Relaxed surfaces of Y5ScN6 (C2/m)

Miller indices refer to the conventional cell with roughly a = 6.0 Å, b = 10.3 Å, c = 5.9 Å, beta = 109.5°. A slab's termination, or an adsorbate's site, needn't be the most stable one. Unless it was free, the lattice is the bulk crystal's, which may come from another functional.

A (131) slab (30 N, 5 Sc and 25 Y atoms), relaxed in r2SCAN:
60
Lattice="7.6448 0 0 -3.054 9.1749 0 0 0 25.0808" pbc="T T F"
Y 2.3 0.726 7.737
Y 3.841 3.852 7.733
Y 0.721 5.37 7.721
Y 2.346 8.395 7.742
Y 6.875 2.286 7.752
N 1.514 3.06 7.767
N -1.541 4.645 7.795
N 3.124 6.141 7.806
N -0.066 7.61 7.796
N 4.608 9.11 7.803
N 4.599 1.52 7.875
Sc -2.286 6.881 7.916
Y 7.637 0.005 10.127
N 2.351 0.779 10.1
Sc 4.584 1.521 10.066
N 6.837 2.269 10.083
Y 1.547 3.059 10.107
N 3.842 3.774 10.096
Y -1.515 4.574 10.135
N 0.774 5.35 10.145
Y 3.048 6.108 10.128
N 5.351 6.882 10.077
Y 0.023 7.647 10.131
N 2.292 8.455 10.096
Y 2.299 0.761 12.54
N 4.585 1.527 12.5
Y 6.883 2.285 12.539
N 1.521 3.11 12.533
Y 3.814 3.809 12.511
N -1.463 4.607 12.542
Sc 0.772 5.348 12.54
N 3.007 6.089 12.539
N 0.022 7.587 12.548
Y 2.306 8.412 12.542
Y -2.27 6.887 12.569
N -3.041 9.17 12.581
Y 1.521 3.05 14.949
N 0.769 5.347 14.936
Y 3.059 6.123 14.945
Sc 0.014 0 15.015
N 2.246 0.742 14.981
Y 4.605 1.517 14.954
N 6.897 2.242 14.985
N 3.837 3.815 15.004
Y -1.505 4.588 14.953
N -2.298 6.923 14.985
Y -0.003 7.637 14.974
N 2.352 8.428 14.998
N 7.643 0.002 17.205
Sc 3.829 3.816 17.165
Y 2.297 0.795 17.344
N 4.58 1.587 17.277
Y 6.842 2.302 17.339
N 1.61 3.087 17.285
N 6.064 4.556 17.275
N 3.084 6.052 17.286
Y 5.347 6.845 17.347
N 0.03 7.636 17.314
Y 2.314 8.411 17.329
Y 0.822 5.327 17.36

A (10-1) slab (30 N, 5 Sc and 25 Y atoms), relaxed in r2SCAN:
60
Lattice="6.8376 0 0 0 10.2595 0 0 0 25.0809" pbc="T T F"
Y 1.702 1.747 7.739
Y 5.124 5.13 7.712
Y 1.702 8.513 7.739
N 3.435 0 7.765
Y 5.135 1.703 7.753
N 0.04 3.47 7.793
N 3.378 3.462 7.805
N 0.04 6.79 7.793
N 3.378 6.798 7.805
Y 5.135 8.556 7.753
N 6.823 0 7.878
Sc 1.699 5.13 7.908
Sc 0.009 0 10.073
Y 3.409 0 10.106
N 1.669 1.67 10.101
N 5.156 1.676 10.086
Y 3.429 3.429 10.129
Y 6.823 3.413 10.132
N 1.711 5.13 10.071
Y 3.429 6.831 10.129
Y 6.823 6.846 10.132
N 1.669 8.589 10.101
N 5.156 8.583 10.086
N 5.117 5.13 10.163
N 0.001 0 12.496
Y 1.705 1.686 12.54
Y 5.124 1.698 12.54
N 3.451 3.461 12.536
N 6.797 3.461 12.545
Y 1.705 5.13 12.54
Sc 5.124 5.13 12.54
N 3.451 6.799 12.536
N 6.797 6.799 12.545
Y 1.705 8.573 12.54
Y 5.124 8.561 12.54
N 3.409 0 12.585
Y 3.425 3.413 14.949
N 5.131 5.13 14.918
Y 3.425 6.846 14.949
Y 0.001 0 14.975
Sc 3.401 0 15.007
N 1.742 1.67 14.98
N 5.092 1.676 14.995
Y 6.819 3.429 14.952
N 1.7 5.13 15.01
Y 6.819 6.831 14.952
N 1.742 8.589 14.98
N 5.092 8.583 14.995
N 3.424 0 17.203
Sc 1.711 5.13 17.173
N 6.813 0 17.316
Y 1.708 1.747 17.342
Y 5.113 1.703 17.328
N 0.032 3.462 17.276
N 3.37 3.47 17.287
N 0.032 6.798 17.276
N 3.37 6.79 17.287
Y 1.708 8.513 17.342
Y 5.113 8.556 17.328
Y 5.124 5.13 17.369
